Relaxed structures from a DFT study of CHCCHCHC adsorbed on Si-terminated C49-TiSi2(021) (axes a < c < b)

They can include metastable forms and reference structures, such as a clean host or a free molecule. Learned potentials proposed many of the starting structures, and made any amorphous part.

A slab (C5H3Si60Ti30), relaxed in rev-vdW-DF2 with the first 50 atoms held:
98
Lattice="11.7086 0 0 -1.6479 11.592 0 0 0 25" pbc="T T F"
Si 1.822 2.099 6
Si 10.859 4.418 6
Si 8.188 6.736 6
Si 5.517 9.055 6
Si 2.845 11.373 6
Si 8.806 2.053 6.371
Si 6.135 4.371 6.371
Si 3.464 6.689 6.371
Si 0.793 9.008 6.371
Si 9.83 11.326 6.371
Ti 7.108 0.096 7.026
Ti 4.437 2.414 7.026
Ti 1.766 4.732 7.026
Ti -0.906 7.051 7.026
Ti 8.132 9.369 7.026
Ti 11.299 2.226 7.299
Ti 8.627 4.544 7.299
Ti 5.956 6.863 7.299
Ti 3.285 9.181 7.299
Ti 0.614 11.499 7.299
Si 9.6 0.269 7.954
Si 6.929 2.587 7.954
Si 4.258 4.906 7.954
Si 1.586 7.224 7.954
Si -1.085 9.543 7.954
Si 4.876 0.222 8.325
Si 2.205 2.541 8.325
Si -0.466 4.859 8.325
Si 8.571 7.177 8.325
Si 5.9 9.496 8.325
Si 0.732 0.844 9.162
Si 9.77 3.162 9.162
Si 7.098 5.481 9.162
Si 4.427 7.799 9.162
Si 1.756 10.117 9.162
Si 7.717 0.797 9.533
Si 5.045 3.115 9.533
Si 2.374 5.434 9.533
Si -0.297 7.752 9.533
Si 8.74 10.07 9.533
Ti 3.347 1.158 10.188
Ti 0.676 3.477 10.188
Ti 9.713 5.795 10.188
Ti 7.042 8.114 10.188
Ti 4.371 10.432 10.188
Ti 10.209 0.97 10.46
Ti 7.538 3.289 10.46
Ti 4.866 5.607 10.46
Ti 2.195 7.926 10.46
Ti -0.476 10.244 10.46
Si 5.847 1.333 11.139
Si 3.167 3.65 11.12
Si 0.5 5.962 11.117
Si 9.543 8.296 11.136
Si 6.864 10.616 11.142
Si 1.149 1.313 11.51
Si 10.167 3.642 11.515
Si 7.517 5.918 11.488
Si 4.808 8.286 11.477
Si 2.173 10.59 11.504
Si 8.699 1.946 12.321
Si 0.702 8.878 12.332
Si 9.744 11.209 12.322
Si 6.007 4.277 12.388
Si 3.383 6.559 12.371
Si 3.939 1.822 12.814
Si 1.243 4.122 12.783
Si 10.29 6.473 12.786
Si 7.66 8.826 12.811
Si 4.952 11.11 12.819
Ti 5.993 6.917 13.2
Ti 11.237 2.168 13.326
Ti 3.244 9.141 13.342
Ti 0.6 11.445 13.333
Ti 8.559 4.497 13.38
Ti 6.466 2.051 13.584
Ti 3.746 4.381 13.618
Ti 1.106 6.629 13.608
Ti 10.202 9.019 13.631
Ti 7.505 11.347 13.614
Si 2.103 2.392 14.311
Si -0.628 4.707 14.264
Si 4.789 0.135 14.371
Si 8.543 7.122 14.365
Si 5.844 9.415 14.372
Si 8.859 2.153 14.642
Si 9.932 11.449 14.632
Si 0.947 9.166 14.701
Si 6.247 4.851 14.75
Si 4.092 7.052 14.763
C 2.268 7.844 15.12
C 4.693 4.444 15.704
C 3.685 5.461 15.665
C 1.671 6.777 15.91
C 2.35 5.544 16.117
H 4.608 3.584 16.374
H 0.716 6.932 16.419
H 1.857 4.745 16.682

A slab (C5H3Si60Ti30), relaxed in rev-vdW-DF2 with the first 50 atoms held:
98
Lattice="11.7086 0 0 -1.6479 11.592 0 0 0 25" pbc="T T F"
Si 1.822 2.099 6
Si 10.859 4.418 6
Si 8.188 6.736 6
Si 5.517 9.055 6
Si 2.845 11.373 6
Si 8.806 2.053 6.371
Si 6.135 4.371 6.371
Si 3.464 6.689 6.371
Si 0.793 9.008 6.371
Si 9.83 11.326 6.371
Ti 7.108 0.096 7.026
Ti 4.437 2.414 7.026
Ti 1.766 4.732 7.026
Ti -0.906 7.051 7.026
Ti 8.132 9.369 7.026
Ti 11.299 2.226 7.299
Ti 8.627 4.544 7.299
Ti 5.956 6.863 7.299
Ti 3.285 9.181 7.299
Ti 0.614 11.499 7.299
Si 9.6 0.269 7.954
Si 6.929 2.587 7.954
Si 4.258 4.906 7.954
Si 1.586 7.224 7.954
Si -1.085 9.543 7.954
Si 4.876 0.222 8.325
Si 2.205 2.541 8.325
Si -0.466 4.859 8.325
Si 8.571 7.177 8.325
Si 5.9 9.496 8.325
Si 0.732 0.844 9.162
Si 9.77 3.162 9.162
Si 7.098 5.481 9.162
Si 4.427 7.799 9.162
Si 1.756 10.117 9.162
Si 7.717 0.797 9.533
Si 5.045 3.115 9.533
Si 2.374 5.434 9.533
Si -0.297 7.752 9.533
Si 8.74 10.07 9.533
Ti 3.347 1.158 10.188
Ti 0.676 3.477 10.188
Ti 9.713 5.795 10.188
Ti 7.042 8.114 10.188
Ti 4.371 10.432 10.188
Ti 10.209 0.97 10.46
Ti 7.538 3.289 10.46
Ti 4.866 5.607 10.46
Ti 2.195 7.926 10.46
Ti -0.476 10.244 10.46
Si 5.841 1.332 11.142
Si 3.177 3.652 11.138
Si 0.511 5.966 11.121
Si 9.527 8.296 11.087
Si 6.862 10.609 11.14
Si 1.157 1.313 11.501
Si 10.178 3.622 11.5
Si 7.479 5.921 11.479
Si 4.827 8.263 11.508
Si 2.169 10.596 11.526
Si 8.713 1.932 12.317
Si 6.024 4.248 12.327
Si 3.326 6.566 12.345
Si 0.709 8.91 12.344
Si 9.747 11.235 12.322
Si 10.258 6.463 12.693
Si 3.93 1.827 12.833
Si 1.291 4.155 12.806
Si 7.631 8.805 12.8
Si 4.949 11.094 12.819
Ti 11.271 2.169 13.313
Ti 8.579 4.481 13.32
Ti 3.245 9.127 13.339
Ti 5.967 6.845 13.351
Ti 0.581 11.457 13.374
Ti 10.18 9.004 13.522
Ti 6.468 2.049 13.608
Ti 3.815 4.397 13.631
Ti 7.505 11.323 13.611
Ti 0.967 6.715 13.697
Si -0.627 4.651 14.198
Si 8.523 7.021 14.337
Si 4.801 0.129 14.383
Si 2.121 2.475 14.368
Si 5.821 9.391 14.381
Si 8.893 2.135 14.631
Si 6.262 4.459 14.641
Si 9.938 11.433 14.641
Si 3.748 6.908 14.658
Si 0.849 9.291 14.847
C 2.201 7.941 15.18
C -0.562 7.942 15.335
C 9.68 8.053 15.392
C 1.55 6.893 15.948
C 0.141 6.886 15.976
H 9.237 8.618 16.22
H 2.094 6.125 16.5
H -0.401 6.165 16.592

A slab (C5H3Si60Ti30), relaxed in rev-vdW-DF2 with the first 50 atoms held:
98
Lattice="11.7086 0 0 -1.6479 11.592 0 0 0 25" pbc="T T F"
Si 1.822 2.099 6
Si 10.859 4.418 6
Si 8.188 6.736 6
Si 5.517 9.055 6
Si 2.845 11.373 6
Si 8.806 2.053 6.371
Si 6.135 4.371 6.371
Si 3.464 6.689 6.371
Si 0.793 9.008 6.371
Si 9.83 11.326 6.371
Ti 7.108 0.096 7.026
Ti 4.437 2.414 7.026
Ti 1.766 4.732 7.026
Ti -0.906 7.051 7.026
Ti 8.132 9.369 7.026
Ti 11.299 2.226 7.299
Ti 8.627 4.544 7.299
Ti 5.956 6.863 7.299
Ti 3.285 9.181 7.299
Ti 0.614 11.499 7.299
Si 9.6 0.269 7.954
Si 6.929 2.587 7.954
Si 4.258 4.906 7.954
Si 1.586 7.224 7.954
Si -1.085 9.543 7.954
Si 4.876 0.222 8.325
Si 2.205 2.541 8.325
Si -0.466 4.859 8.325
Si 8.571 7.177 8.325
Si 5.9 9.496 8.325
Si 0.732 0.844 9.162
Si 9.77 3.162 9.162
Si 7.098 5.481 9.162
Si 4.427 7.799 9.162
Si 1.756 10.117 9.162
Si 7.717 0.797 9.533
Si 5.045 3.115 9.533
Si 2.374 5.434 9.533
Si -0.297 7.752 9.533
Si 8.74 10.07 9.533
Ti 3.347 1.158 10.188
Ti 0.676 3.477 10.188
Ti 9.713 5.795 10.188
Ti 7.042 8.114 10.188
Ti 4.371 10.432 10.188
Ti 10.209 0.97 10.46
Ti 7.538 3.289 10.46
Ti 4.866 5.607 10.46
Ti 2.195 7.926 10.46
Ti -0.476 10.244 10.46
Si 5.832 1.344 11.116
Si 3.162 3.66 11.126
Si 0.497 5.97 11.138
Si 9.557 8.294 11.142
Si 6.875 10.605 11.125
Si 1.13 1.32 11.502
Si 10.187 3.645 11.535
Si 7.509 5.95 11.511
Si 4.821 8.23 11.483
Si 2.158 10.577 11.494
Si 6.056 4.252 12.336
Si 3.356 6.554 12.309
Si 9.724 11.21 12.329
Si 8.723 1.972 12.351
Si 0.731 8.912 12.398
Si 3.905 1.891 12.74
Si 4.944 11.105 12.671
Si 1.255 4.134 12.819
Si 10.3 6.466 12.827
Si 7.694 8.787 12.831
Ti 3.253 9.121 13.322
Ti 0.56 11.487 13.297
Ti 11.264 2.166 13.365
Ti 8.571 4.498 13.371
Ti 5.92 6.804 13.351
Ti 6.462 1.973 13.584
Ti 3.807 4.355 13.608
Ti 1.116 6.68 13.576
Ti 7.428 11.355 13.574
Ti 10.2 9.015 13.654
Si 5.749 9.298 14.193
Si 4.688 0.1 14.258
Si 2.148 2.419 14.344
Si -0.522 4.785 14.371
Si 8.51 7.091 14.38
Si 3.55 6.767 14.616
Si 9.871 11.44 14.641
Si 6.244 4.416 14.656
Si 8.918 2.247 14.77
Si 0.972 9.226 14.793
C 7.63 0.917 15.051
C 3.629 10.32 15.408
C 2.674 9.323 15.657
C 5.05 10.214 15.848
C 6.051 11.321 15.77
H 2.867 8.56 16.426
H 6.914 11.126 16.426
H 5.201 9.575 16.73

A slab (C5H3Si60Ti30), relaxed in rev-vdW-DF2 with the first 50 atoms held:
98
Lattice="11.7086 0 0 -1.6479 11.592 0 0 0 25" pbc="T T F"
Si 1.822 2.099 6
Si 10.859 4.418 6
Si 8.188 6.736 6
Si 5.517 9.055 6
Si 2.845 11.373 6
Si 8.806 2.053 6.371
Si 6.135 4.371 6.371
Si 3.464 6.689 6.371
Si 0.793 9.008 6.371
Si 9.83 11.326 6.371
Ti 7.108 0.096 7.026
Ti 4.437 2.414 7.026
Ti 1.766 4.732 7.026
Ti -0.906 7.051 7.026
Ti 8.132 9.369 7.026
Ti 11.299 2.226 7.299
Ti 8.627 4.544 7.299
Ti 5.956 6.863 7.299
Ti 3.285 9.181 7.299
Ti 0.614 11.499 7.299
Si 9.6 0.269 7.954
Si 6.929 2.587 7.954
Si 4.258 4.906 7.954
Si 1.586 7.224 7.954
Si -1.085 9.543 7.954
Si 4.876 0.222 8.325
Si 2.205 2.541 8.325
Si -0.466 4.859 8.325
Si 8.571 7.177 8.325
Si 5.9 9.496 8.325
Si 0.732 0.844 9.162
Si 9.77 3.162 9.162
Si 7.098 5.481 9.162
Si 4.427 7.799 9.162
Si 1.756 10.117 9.162
Si 7.717 0.797 9.533
Si 5.045 3.115 9.533
Si 2.374 5.434 9.533
Si -0.297 7.752 9.533
Si 8.74 10.07 9.533
Ti 3.347 1.158 10.188
Ti 0.676 3.477 10.188
Ti 9.713 5.795 10.188
Ti 7.042 8.114 10.188
Ti 4.371 10.432 10.188
Ti 10.209 0.97 10.46
Ti 7.538 3.289 10.46
Ti 4.866 5.607 10.46
Ti 2.195 7.926 10.46
Ti -0.476 10.244 10.46
Si 5.846 1.331 11.127
Si 3.166 3.665 11.13
Si 0.502 5.968 11.149
Si 9.539 8.292 11.146
Si 6.85 10.605 11.158
Si 1.123 1.312 11.504
Si 10.192 3.64 11.519
Si 7.518 5.958 11.512
Si 4.838 8.265 11.504
Si 2.17 10.599 11.528
Si 8.72 1.949 12.32
Si 6.048 4.262 12.315
Si 3.377 6.565 12.309
Si 9.706 11.214 12.306
Si 0.731 8.935 12.409
Si 3.932 1.902 12.654
Si 4.972 11.115 12.746
Si 1.262 4.165 12.789
Si 10.292 6.455 12.835
Si 7.648 8.776 12.797
Ti 8.592 4.497 13.334
Ti 5.935 6.811 13.334
Ti 3.268 9.118 13.341
Ti 0.525 11.47 13.331
Ti 11.281 2.188 13.378
Ti 6.469 2.056 13.579
Ti 3.811 4.353 13.597
Ti 1.138 6.684 13.6
Ti 10.159 9.017 13.603
Ti 7.471 11.344 13.6
Si 2.213 2.322 14.434
Si -0.501 4.75 14.362
Si 8.468 7.106 14.359
Si 5.737 9.424 14.365
Si 4.807 0.354 14.557
Si 8.889 2.151 14.632
Si 6.226 4.459 14.626
Si 3.546 6.765 14.621
Si 9.873 11.434 14.619
Si 0.81 8.974 14.806
C 3.071 0.778 15.198
C 3.133 10.264 15.421
C 4.21 9.387 15.506
C 0.964 11.327 15.985
C 1.802 10.102 16.117
H 4.234 8.618 16.293
H 0.034 11.375 16.566
H 1.82 9.642 17.117

A slab (C5H3Si60Ti30), relaxed in rev-vdW-DF2 with the first 50 atoms held:
98
Lattice="11.7086 0 0 -1.6479 11.592 0 0 0 25" pbc="T T F"
Si 1.822 2.099 6
Si 10.859 4.418 6
Si 8.188 6.736 6
Si 5.517 9.055 6
Si 2.845 11.373 6
Si 8.806 2.053 6.371
Si 6.135 4.371 6.371
Si 3.464 6.689 6.371
Si 0.793 9.008 6.371
Si 9.83 11.326 6.371
Ti 7.108 0.096 7.026
Ti 4.437 2.414 7.026
Ti 1.766 4.732 7.026
Ti -0.906 7.051 7.026
Ti 8.132 9.369 7.026
Ti 11.299 2.226 7.299
Ti 8.627 4.544 7.299
Ti 5.956 6.863 7.299
Ti 3.285 9.181 7.299
Ti 0.614 11.499 7.299
Si 9.6 0.269 7.954
Si 6.929 2.587 7.954
Si 4.258 4.906 7.954
Si 1.586 7.224 7.954
Si -1.085 9.543 7.954
Si 4.876 0.222 8.325
Si 2.205 2.541 8.325
Si -0.466 4.859 8.325
Si 8.571 7.177 8.325
Si 5.9 9.496 8.325
Si 0.732 0.844 9.162
Si 9.77 3.162 9.162
Si 7.098 5.481 9.162
Si 4.427 7.799 9.162
Si 1.756 10.117 9.162
Si 7.717 0.797 9.533
Si 5.045 3.115 9.533
Si 2.374 5.434 9.533
Si -0.297 7.752 9.533
Si 8.74 10.07 9.533
Ti 3.347 1.158 10.188
Ti 0.676 3.477 10.188
Ti 9.713 5.795 10.188
Ti 7.042 8.114 10.188
Ti 4.371 10.432 10.188
Ti 10.209 0.97 10.46
Ti 7.538 3.289 10.46
Ti 4.866 5.607 10.46
Ti 2.195 7.926 10.46
Ti -0.476 10.244 10.46
Si 5.838 1.326 11.1
Si 3.187 3.661 11.143
Si 9.544 8.295 11.134
Si 6.864 10.625 11.121
Si 0.495 5.963 11.177
Si 1.165 1.304 11.485
Si 10.155 3.62 11.485
Si 7.505 5.958 11.503
Si 4.839 8.277 11.51
Si 2.167 10.599 11.521
Si 8.696 1.962 12.331
Si 3.381 6.568 12.322
Si 0.689 8.902 12.325
Si 9.727 11.233 12.339
Si 6.089 4.278 12.391
Si 7.605 8.837 12.748
Si 3.941 1.81 12.772
Si 4.952 11.071 12.783
Si 1.318 4.138 12.86
Si 10.279 6.507 12.857
Ti 11.322 2.199 13.254
Ti 8.597 4.525 13.323
Ti 5.926 6.839 13.325
Ti 3.24 9.124 13.333
Ti 0.556 11.471 13.361
Ti 6.442 1.988 13.49
Ti 3.858 4.359 13.645
Ti 1.158 6.711 13.627
Ti 10.139 9.047 13.611
Ti 7.473 11.359 13.593
Si 4.81 0.11 14.33
Si 2.201 2.386 14.335
Si -0.545 4.755 14.307
Si 8.424 7.195 14.316
Si 5.834 9.405 14.355
Si 3.585 6.791 14.634
Si 0.888 9.115 14.633
Si 9.884 11.443 14.737
Si 8.59 2.087 14.816
Si 6.321 4.237 14.811
C 10.424 1.379 15.117
C 9.012 3.752 15.543
C 7.976 4.681 15.648
C 11.1 2.488 15.709
C 10.451 3.823 15.936
H 0.362 2.342 16.197
H 8.085 5.587 16.257
H 10.7 4.302 16.893
